Relaxed crystal structures

TaW2Sn (P4/nmm), relaxed in r2SCAN:
{"group": "P4/nmm", "origin": 2, "cell": {"a": 3.179, "c": 15.009}, "sites": [["W", "2c", 0.25, 0.25, 0.0544], ["W", "2c", 0.25, 0.25, 0.8439], ["Ta", "2c", 0.25, 0.25, 0.2658], ["Sn", "2c", 0.25, 0.25, 0.5971]]}

TaW2As (P4/nmm), relaxed in r2SCAN:
{"group": "P4/nmm", "origin": 2, "cell": {"a": 3.276, "c": 12.393}, "sites": [["W", "2c", 0.25, 0.25, 0.0638], ["W", "2c", 0.25, 0.25, 0.8158], ["Ta", "2c", 0.25, 0.25, 0.3186], ["As", "2c", 0.25, 0.25, 0.5862]]}

W4As (P4/nmm), relaxed in r2SCAN:
{"group": "P4/nmm", "origin": 2, "cell": {"a": 3.195, "c": 16.578}, "sites": [["W", "2c", 0.25, 0.25, 0.0477], ["W", "2c", 0.25, 0.25, 0.858], ["W", "2c", 0.25, 0.25, 0.2367], ["W", "2c", 0.25, 0.25, 0.6702], ["As", "2c", 0.25, 0.25, 0.4114]]}

W4Ge (P4/nmm), relaxed in r2SCAN:
{"group": "P4/nmm", "origin": 2, "cell": {"a": 3.203, "c": 15.219}, "sites": [["W", "2c", 0.25, 0.25, 0.0522], ["W", "2c", 0.25, 0.25, 0.8458], ["W", "2c", 0.25, 0.25, 0.257], ["W", "2c", 0.25, 0.25, 0.6384], ["Ge", "2c", 0.25, 0.25, 0.4482]]}

TiW7As2 (Pmma), relaxed in r2SCAN:
{"group": "Pmma", "cell": {"a": 4.554, "b": 4.553, "c": 15.531}, "sites": [["W", "2e", 0.25, 0, 0.0496], ["W", "2f", 0.25, 0.5, 0.9495], ["W", "2e", 0.25, 0, 0.8472], ["W", "2f", 0.25, 0.5, 0.1505], ["W", "2e", 0.25, 0, 0.2497], ["W", "2f", 0.25, 0.5, 0.7499], ["Ti", "2e", 0.25, 0, 0.6416], ["W", "2f", 0.25, 0.5, 0.351], ["As", "2e", 0.25, 0, 0.4304], ["As", "2f", 0.25, 0.5, 0.571]]}

TaW2ReAs (P4/nmm), relaxed in r2SCAN:
{"group": "P4/nmm", "origin": 2, "cell": {"a": 3.22, "c": 15.512}, "sites": [["W", "2c", 0.25, 0.25, 0.0493], ["W", "2c", 0.25, 0.25, 0.8477], ["Re", "2c", 0.25, 0.25, 0.246], ["Ta", "2c", 0.25, 0.25, 0.6423], ["As", "2c", 0.25, 0.25, 0.4356]]}

Ta2W2As (P4/nmm), relaxed in r2SCAN:
{"group": "P4/nmm", "origin": 2, "cell": {"a": 3.278, "c": 15.76}, "sites": [["W", "2c", 0.25, 0.25, 0.0497], ["W", "2c", 0.25, 0.25, 0.8525], ["Ta", "2c", 0.25, 0.25, 0.247], ["Ta", "2c", 0.25, 0.25, 0.6435], ["As", "2c", 0.25, 0.25, 0.4305]]}

Ta2W2As (P4mm), relaxed in r2SCAN:
{"group": "P4mm", "cell": {"a": 3.277, "c": 15.725}, "sites": [["As", "1a", 0, 0, 0.0692], ["Ta", "1b", 0.5, 0.5, 0.1432], ["Ta", "1a", 0, 0, 0.253], ["W", "1b", 0.5, 0.5, 0.3531], ["W", "1a", 0, 0, 0.4505], ["Ta", "1b", 0.5, 0.5, 0.5531], ["W", "1a", 0, 0, 0.6562], ["W", "1b", 0.5, 0.5, 0.7513], ["Ta", "1a", 0, 0, 0.857], ["As", "1b", 0.5, 0.5, 0.933]]}

Ta4W3As2 (I4/mmm), relaxed in r2SCAN:
{"group": "I4/mmm", "cell": {"a": 3.294, "c": 28.374}, "sites": [["W", "2a", 0, 0, 0], ["W", "4e", 0, 0, 0.4454], ["Ta", "4e", 0, 0, 0.1093], ["Ta", "4e", 0, 0, 0.3298], ["As", "4e", 0, 0, 0.2107]]}

Ta2Nb2W3As2 (I4/mmm), relaxed in r2SCAN:
{"group": "I4/mmm", "cell": {"a": 3.301, "c": 28.194}, "sites": [["W", "2a", 0, 0, 0], ["W", "4e", 0, 0, 0.4451], ["Ta", "4e", 0, 0, 0.1099], ["Nb", "4e", 0, 0, 0.3283], ["As", "4e", 0, 0, 0.2116]]}

Ta8W7As4 (I4/mmm), relaxed in r2SCAN:
{"group": "I4/mmm", "cell": {"a": 3.287, "c": 59.979}, "sites": [["W", "2a", 0, 0, 0], ["W", "4e", 0, 0, 0.4741], ["Ta", "4e", 0, 0, 0.0518], ["Ta", "4e", 0, 0, 0.4194], ["As", "4e", 0, 0, 0.0998], ["As", "4e", 0, 0, 0.3628], ["Ta", "4e", 0, 0, 0.1566], ["Ta", "4e", 0, 0, 0.3147], ["W", "4e", 0, 0, 0.2113], ["W", "4e", 0, 0, 0.263]]}

Ta2W2As (Imm2), relaxed in r2SCAN:
{"group": "Imm2", "cell": {"a": 3.263, "b": 3.276, "c": 31.696}, "sites": [["Ta", "2a", 0, 0, 0], ["As", "2a", 0, 0, 0.5356], ["Ta", "2b", 0, 0.5, 0.5978], ["As", "2b", 0, 0.5, 0.1341], ["Ta", "2a", 0, 0, 0.6983], ["W", "2a", 0, 0, 0.2501], ["W", "2a", 0, 0, 0.7975], ["Ta", "2a", 0, 0, 0.3491], ["W", "2a", 0, 0, 0.9], ["W", "2a", 0, 0, 0.4472]]}

Ta2W2As (I4/mmm), relaxed in r2SCAN:
{"group": "I4/mmm", "cell": {"a": 3.339, "c": 14.795}, "sites": [["As", "2a", 0, 0, 0], ["Ta", "4e", 0, 0, 0.4026], ["W", "4e", 0, 0, 0.1991]]}
